Relaxed structures from a DFT study of As on O's site in Ga2O3 (C2/m)

They can include metastable forms and reference structures, such as a clean host or a free molecule. Learned potentials proposed many of the starting structures, and made any amorphous part.

A periodic cell (AsGa68O101, charge +1), relaxed in HSE06:
170
Lattice="-3.3507 -4.5598 -11.2842 -1.3888 -12.1593 5.641 -10.8679 6.0797 -5.6454" pbc="T T T"
Ga -13.527 1.505 -15.264
O -13.054 -4.57 -13.503
O -13.068 -1.523 -13.512
O -13.07 1.509 -13.497
Ga -10.192 -3.05 -12.949
Ga -10.165 0.009 -12.943
O -9.195 -1.531 -12.656
Ga -13.405 -3.039 -12.36
Ga -13.409 -6.081 -12.344
Ga -13.377 -0.017 -12.336
O -11.529 -6.096 -11.669
O -11.551 -3.017 -11.679
O -11.511 0.011 -11.655
O -5.374 -4.551 -11.559
O -7.418 -6.091 -11.119
O -13.601 -7.618 -10.916
O -13.581 -4.578 -10.934
O -7.422 -3.075 -10.9
O -13.565 -1.516 -10.929
Ga -5.533 -2.917 -10.417
Ga -5.551 -6.182 -10.291
Ga -11.748 -4.53 -10.25
Ga -11.672 1.528 -10.256
Ga -11.675 -10.632 -10.221
Ga -11.741 -7.616 -10.236
Ga -11.688 -1.507 -10.25
Ga -8.957 -6.055 -10.079
O -9.858 -4.466 -10.08
O -9.833 -7.644 -10.016
O -3.685 -6.074 -9.878
O -9.78 -1.503 -9.932
O -9.769 1.524 -9.92
Ga -8.763 -9.094 -9.604
Ga -8.8 -3.025 -9.618
Ga -8.787 0.006 -9.629
O -12.017 -12.152 -9.069
O -12.025 -9.118 -9.056
O -5.82 -7.682 -9.098
O -12.007 -6.071 -9.089
O -12.057 -3.014 -9.089
O -5.886 -1.54 -9.121
O -12.035 0.017 -9.095
O -12.01 3.047 -9.104
O -6.249 -5.017 -8.744
As -7.805 -5.908 -8.124
O -8.322 -12.175 -7.86
O -8.333 -2.883 -7.856
O -8.304 0.066 -7.865
O -8.311 -9.157 -7.823
Ga -5.442 -10.657 -7.304
Ga -11.502 -9.091 -7.302
Ga -5.429 -7.638 -7.292
Ga -11.542 -6.061 -7.315
Ga -11.59 -2.998 -7.321
Ga -5.456 -1.534 -7.333
Ga -11.579 0.023 -7.322
Ga -11.552 3.044 -7.335
O -10.472 -7.553 -7.07
Ga -5.361 -4.598 -7.112
O -4.438 -3.049 -7.074
O -4.444 -12.167 -7.019
O -10.558 -10.636 -7.002
O -4.439 -9.152 -7.012
O -4.413 -6.135 -6.961
O -10.594 -4.515 -7.034
O -10.589 -1.488 -7.019
O -10.574 1.529 -7.032
O -10.586 4.563 -6.995
Ga -8.691 -13.674 -6.722
Ga -8.649 -10.679 -6.69
Ga -2.5 -3.041 -6.709
Ga -8.667 -1.418 -6.7
Ga -8.667 1.556 -6.685
Ga -8.715 -4.364 -6.623
Ga -8.596 -7.722 -6.527
O -6.778 -13.657 -6.066
O -6.771 -10.662 -5.993
O -12.869 -9.104 -6.029
O -12.881 -6.088 -6.018
O -6.768 -1.499 -6.014
O -6.776 1.538 -5.998
O -6.701 -7.68 -5.905
O -6.702 -4.514 -5.855
O -8.826 -12.178 -5.285
O -8.799 -6.117 -5.255
O -2.694 -4.538 -5.298
O -8.831 -3.014 -5.26
O -2.677 -1.518 -5.321
O -8.826 0.018 -5.296
O -8.841 3.056 -5.272
O -8.813 -9.157 -5.231
Ga -6.947 -12.127 -4.594
Ga -13.053 -7.597 -4.613
Ga -6.913 -3.031 -4.559
Ga -6.924 0.019 -4.619
Ga -6.943 3.049 -4.58
Ga -6.891 -9.123 -4.532
Ga -6.936 -6.062 -4.516
O -5.041 -12.172 -4.278
O -11.144 -7.606 -4.297
O -11.144 -4.575 -4.282
O -4.998 -3.025 -4.265
O -11.158 -1.528 -4.276
O -5.018 0.013 -4.284
O -11.15 1.498 -4.297
O -5.101 -15.236 -4.23
O -4.995 -9.133 -4.232
O -5.017 -6.074 -4.234
Ga -4.08 -13.703 -3.983
Ga -4.035 -10.663 -3.972
Ga -10.178 -9.125 -3.956
Ga -4.022 -7.598 -3.973
Ga -10.156 -6.093 -3.974
Ga -4.019 -4.556 -3.983
Ga -10.184 -3.046 -3.97
Ga -4.015 -1.501 -4.033
Ga -10.163 -0.012 -3.991
Ga -10.198 3.032 -3.991
O -7.305 -1.504 -3.473
O -7.273 -10.64 -3.416
O -7.277 -7.6 -3.39
O -7.305 -4.54 -3.38
O -7.282 1.52 -3.443
O -3.5 -1.506 -2.284
O -3.581 -13.689 -2.228
O -3.572 -10.655 -2.202
O -9.716 -9.094 -2.192
O -3.579 -7.599 -2.194
O -9.736 -6.084 -2.194
O -3.562 -4.572 -2.212
O -9.732 -3.049 -2.2
O -3.569 1.517 -2.208
Ga -6.867 -1.519 -1.712
Ga -6.816 -10.649 -1.64
Ga -6.817 -7.599 -1.621
Ga -6.826 -4.549 -1.615
O -5.838 -12.182 -1.393
O -5.832 -9.127 -1.355
O -5.83 -3.013 -1.405
O -5.838 -0.018 -1.419
O -5.837 -6.071 -1.346
O -11.985 -4.563 -1.343
Ga -3.92 -12.171 -1.062
Ga -3.923 -9.125 -1.052
Ga -3.897 -3.04 -1.135
Ga -3.916 -0.018 -1.121
Ga -10.054 -7.589 -1.027
Ga -3.934 -6.083 -1.036
Ga -10.062 -4.569 -1.046
O -2.042 -9.119 -0.365
O -2.042 -6.083 -0.365
O -8.196 -4.577 -0.354
O -2.024 -3.051 -0.394
O -8.167 -7.593 -0.338
O -4.079 -10.655 0.355
O -4.091 -7.603 0.361
O -10.232 -6.08 0.376
O -4.087 -4.551 0.362
Ga -2.19 -10.656 1.028
Ga -2.203 -7.617 1.035
Ga -2.198 -4.62 1.03
O -6.415 -9.112 1.383
O -6.413 -6.058 1.391
Ga -5.42 -10.627 1.648
Ga -5.433 -7.584 1.65
O -2.528 -12.163 2.209
O -2.536 -9.14 2.182
O -2.548 -6.116 2.207
Ga -2.063 -9.118 3.936
Ga -2.087 -12.165 3.988

A periodic cell (AsGa68O101, net moment 1 μB), relaxed in HSE06:
170
Lattice="-3.3507 -4.5598 -11.2842 -1.3888 -12.1593 5.641 -10.8679 6.0797 -5.6454" pbc="T T T"
Ga -13.519 1.52 -15.263
O -13.065 -4.559 -13.498
O -13.08 -1.512 -13.496
O -13.069 1.516 -13.49
Ga -10.182 -3.059 -12.944
Ga -10.183 -0.022 -12.94
O -9.191 -1.542 -12.653
Ga -13.408 -6.077 -12.343
Ga -13.412 -3.032 -12.348
Ga -13.412 0.001 -12.329
O -11.519 -6.081 -11.672
O -5.366 -4.554 -11.663
O -11.545 -3.023 -11.672
O -11.526 -0.004 -11.647
O -7.405 -6.078 -11.116
O -13.575 -7.599 -10.925
O -13.574 -4.57 -10.93
O -7.438 -3.057 -10.921
O -13.579 -1.515 -10.924
Ga -5.52 -6.08 -10.28
Ga -11.727 -4.542 -10.252
Ga -11.679 -10.649 -10.23
Ga -11.728 -7.622 -10.24
Ga -5.547 -3.037 -10.25
Ga -11.689 -1.512 -10.248
Ga -11.687 1.522 -10.244
Ga -8.916 -6.082 -10.06
O -9.832 -4.497 -10.052
O -9.832 -7.666 -10.039
O -3.626 -6.079 -9.931
O -9.78 -1.517 -9.92
O -9.779 1.52 -9.911
Ga -8.777 -9.119 -9.6
Ga -8.785 -3.04 -9.618
Ga -8.795 0 -9.624
O -12.029 -12.169 -9.07
O -12.039 -9.137 -9.072
O -5.83 -7.594 -9.085
O -11.998 -6.08 -9.089
O -5.838 -4.564 -9.088
O -12.044 -3.026 -9.085
O -5.883 -1.521 -9.082
O -12.034 0.007 -9.085
O -12.014 3.045 -9.093
As -7.942 -6.085 -8.017
O -8.319 0.052 -7.858
O -8.318 -12.215 -7.843
O -8.332 -9.241 -7.827
O -8.337 -2.918 -7.847
Ga -5.439 -13.681 -7.303
Ga -5.445 -10.646 -7.293
Ga -11.564 -9.143 -7.305
Ga -5.438 -7.604 -7.27
Ga -11.538 -6.081 -7.311
Ga -5.43 -4.548 -7.277
Ga -11.576 -3.018 -7.314
Ga -5.435 -1.511 -7.307
Ga -11.58 0.016 -7.31
Ga -11.553 3.047 -7.322
O -4.449 -12.164 -7.013
O -10.584 -10.667 -7
O -4.449 -9.13 -7.01
O -10.571 -7.621 -7.019
O -4.454 -6.077 -6.992
O -10.58 -4.537 -7.025
O -4.437 -3.025 -7.02
O -10.59 -1.497 -7.012
O -10.577 1.526 -7.024
O -10.567 4.562 -7.024
Ga -8.671 -13.715 -6.677
Ga -8.665 -10.724 -6.68
Ga -2.526 -3.037 -6.701
Ga -8.668 -1.438 -6.696
Ga -8.668 1.547 -6.684
Ga -8.67 -7.771 -6.563
Ga -8.677 -4.388 -6.59
O -6.775 -13.693 -6.003
O -6.773 -10.674 -5.984
O -12.903 -9.128 -6.011
O -12.882 -6.079 -6.015
O -6.771 -1.486 -6.008
O -6.772 1.53 -6.001
O -6.702 -7.684 -5.885
O -6.703 -4.48 -5.901
O -8.833 -12.18 -5.273
O -2.704 -4.554 -5.283
O -8.832 -3.001 -5.255
O -2.675 -1.51 -5.313
O -8.833 0.019 -5.29
O -8.829 3.039 -5.276
O -8.828 -9.165 -5.232
O -8.804 -6.087 -5.205
Ga -6.932 -12.164 -4.591
Ga -13.055 -7.597 -4.611
Ga -6.903 -3.031 -4.57
Ga -6.929 0.014 -4.616
Ga -6.941 3.038 -4.584
Ga -6.899 -9.133 -4.54
Ga -6.945 -6.08 -4.536
O -5.024 -15.202 -4.277
O -5.022 -12.163 -4.264
O -11.15 -7.601 -4.277
O -11.147 -4.562 -4.276
O -5.001 -3.021 -4.252
O -11.16 -1.517 -4.27
O -5.02 0.011 -4.286
O -11.156 1.516 -4.282
O -4.997 -9.135 -4.223
O -5.028 -6.081 -4.233
Ga -4.046 -13.686 -3.981
Ga -4.024 -10.655 -3.965
Ga -10.188 -9.125 -3.953
Ga -4.032 -7.599 -3.962
Ga -10.164 -6.083 -3.957
Ga -4.04 -4.559 -3.985
Ga -10.184 -3.036 -3.965
Ga -4.015 -1.501 -4.032
Ga -10.171 0.001 -3.987
Ga -10.176 3.037 -3.985
O -7.3 -1.506 -3.468
O -7.267 -10.65 -3.419
O -7.276 -7.611 -3.384
O -7.277 -4.542 -3.395
O -7.285 1.514 -3.439
O -3.502 -1.515 -2.29
O -3.561 -13.681 -2.218
O -3.555 -10.643 -2.197
O -9.711 -9.105 -2.193
O -3.576 -7.593 -2.186
O -9.723 -6.083 -2.187
O -3.569 -4.569 -2.21
O -9.711 -3.039 -2.202
O -3.567 1.517 -2.223
Ga -6.852 -1.519 -1.709
Ga -6.811 -10.64 -1.646
Ga -6.81 -7.597 -1.622
Ga -6.816 -4.546 -1.626
O -5.818 -12.159 -1.376
O -5.823 -9.122 -1.351
O -11.957 -4.555 -1.379
O -5.821 -3.014 -1.403
O -5.824 -0.02 -1.419
O -5.83 -6.069 -1.341
Ga -3.902 -12.162 -1.058
Ga -3.884 -3.03 -1.127
Ga -3.885 -0.014 -1.128
Ga -3.914 -9.119 -1.041
Ga -10.051 -7.593 -1.029
Ga -3.926 -6.074 -1.026
Ga -10.053 -4.564 -1.048
O -2.033 -9.111 -0.356
O -2.041 -6.072 -0.354
O -8.186 -4.578 -0.366
O -2.02 -3.042 -0.376
O -8.163 -7.602 -0.342
O -4.074 -10.64 0.359
O -4.087 -7.598 0.377
O -10.217 -6.085 0.37
O -4.086 -4.544 0.376
Ga -2.189 -10.638 1.04
Ga -2.202 -4.567 1.043
Ga -2.204 -7.599 1.057
O -6.419 -9.119 1.374
O -6.421 -6.085 1.385
Ga -5.422 -10.63 1.644
Ga -5.431 -7.601 1.671
O -2.523 -12.157 2.193
O -2.532 -9.124 2.205
O -2.539 -6.081 2.213
Ga -2.065 -12.157 3.965
